Relaxed structures: Mo(110) on W-ended WC(0001) (tungsten carbide structure)

The metal film is strained to fit the substrate, and the learned potential PET-MAD placed it. DFT then relaxed the substrate's upper half and the film's two nearest planes, with the rest of the film rigid.

The substrate's slab alone (39 C and 39 W atoms), relaxed in r2SCAN+rVV10:
78
Lattice="5.8134 5.0345 0 -10.1734 7.5518 0 0 0 26.916" pbc="T T F"
C -2.913 3.357 5.5
C -0.007 3.357 5.5
C 2.9 3.357 5.5
C -7.273 5.874 5.5
C -4.367 5.874 5.5
C -1.46 5.874 5.5
C 1.447 5.874 5.5
C 4.353 5.874 5.5
C -8.727 8.392 5.5
C -5.82 8.392 5.5
C -2.913 8.392 5.5
C -0.007 8.392 5.5
C -4.367 10.909 5.5
W -1.456 2.518 6.59
W 1.45 2.518 6.59
W -5.817 5.036 6.59
W -2.91 5.036 6.59
W -0.003 5.036 6.59
W 2.903 5.036 6.59
W 5.81 5.036 6.59
W -7.27 7.553 6.59
W -4.363 7.553 6.59
W -1.457 7.553 6.59
W 1.45 7.553 6.59
W -5.817 10.07 6.59
W -2.91 10.07 6.59
C -2.907 3.356 8.089
C 0 3.356 8.089
C 2.907 3.356 8.089
C -7.267 5.874 8.089
C -4.36 5.874 8.089
C -1.453 5.874 8.089
C 1.453 5.874 8.089
C 4.36 5.874 8.089
C -8.72 8.391 8.089
C -5.813 8.391 8.089
C -2.907 8.391 8.089
C 0 8.391 8.089
C -4.36 10.908 8.089
W -1.455 2.517 9.462
W 1.452 2.517 9.462
W -5.815 5.035 9.462
W -2.908 5.035 9.462
W -0.002 5.035 9.462
W 2.905 5.035 9.462
W 5.812 5.035 9.462
W -7.268 7.552 9.462
W -4.362 7.552 9.462
W -1.455 7.552 9.462
W 1.452 7.552 9.462
W -5.815 10.069 9.462
W -2.908 10.069 9.462
C -2.909 3.356 10.906
C -0.002 3.356 10.906
C 2.905 3.356 10.906
C -7.269 5.874 10.906
C -4.362 5.874 10.906
C -1.455 5.874 10.906
C 1.452 5.874 10.906
C 4.358 5.874 10.906
C -8.722 8.391 10.906
C -5.815 8.391 10.906
C -2.909 8.391 10.906
C -0.002 8.391 10.906
C -4.362 10.908 10.906
W -1.456 2.517 12.261
W 1.451 2.517 12.261
W -5.816 5.034 12.261
W -2.909 5.034 12.261
W -0.003 5.034 12.261
W 2.904 5.034 12.261
W 5.811 5.034 12.261
W -7.269 7.552 12.261
W -4.363 7.552 12.261
W -1.456 7.552 12.261
W 1.451 7.552 12.261
W -5.816 10.069 12.261
W -2.909 10.069 12.261

The strained film alone (56 Mo atoms), relaxed in r2SCAN+rVV10:
56
Lattice="5.8134 5.0345 0 -10.1734 7.5518 0 0 0 26.916" pbc="T T F"
Mo -2.006 1.887 14.585
Mo 1.109 2.247 14.585
Mo -3.77 3.865 14.585
Mo -0.656 4.225 14.585
Mo 2.458 4.584 14.585
Mo 5.572 4.944 14.585
Mo -5.535 5.843 14.585
Mo -2.421 6.202 14.585
Mo 0.693 6.562 14.585
Mo -7.3 7.821 14.585
Mo -4.186 8.18 14.585
Mo -1.071 8.54 14.585
Mo -5.95 10.158 14.585
Mo -2.836 10.518 14.585
Mo -0.45 2.069 16.768
Mo 2.664 2.428 16.768
Mo -2.215 4.047 16.768
Mo 0.899 4.406 16.768
Mo 4.014 4.766 16.768
Mo -7.094 5.665 16.768
Mo -3.98 6.024 16.768
Mo -0.866 6.384 16.768
Mo 2.249 6.744 16.768
Mo -8.859 7.643 16.768
Mo -5.745 8.002 16.768
Mo -2.63 8.362 16.768
Mo 0.484 8.721 16.768
Mo -4.395 10.34 16.768
Mo -2.009 1.891 19.041
Mo 1.105 2.25 19.041
Mo -3.774 3.868 19.041
Mo -0.66 4.228 19.041
Mo 2.455 4.588 19.041
Mo 5.569 4.947 19.041
Mo -5.539 5.846 19.041
Mo -2.424 6.206 19.041
Mo 0.69 6.565 19.041
Mo -7.303 7.824 19.041
Mo -4.189 8.184 19.041
Mo -1.075 8.543 19.041
Mo -5.954 10.162 19.041
Mo -2.84 10.521 19.041
Mo -0.452 2.07 21.264
Mo 2.662 2.43 21.264
Mo -2.217 4.048 21.264
Mo 0.898 4.408 21.264
Mo 4.012 4.767 21.264
Mo -7.096 5.666 21.264
Mo -3.982 6.026 21.264
Mo -0.867 6.386 21.264
Mo 2.247 6.745 21.264
Mo -8.861 7.644 21.264
Mo -5.746 8.004 21.264
Mo -2.632 8.364 21.264
Mo 0.482 8.723 21.264
Mo -4.397 10.341 21.264
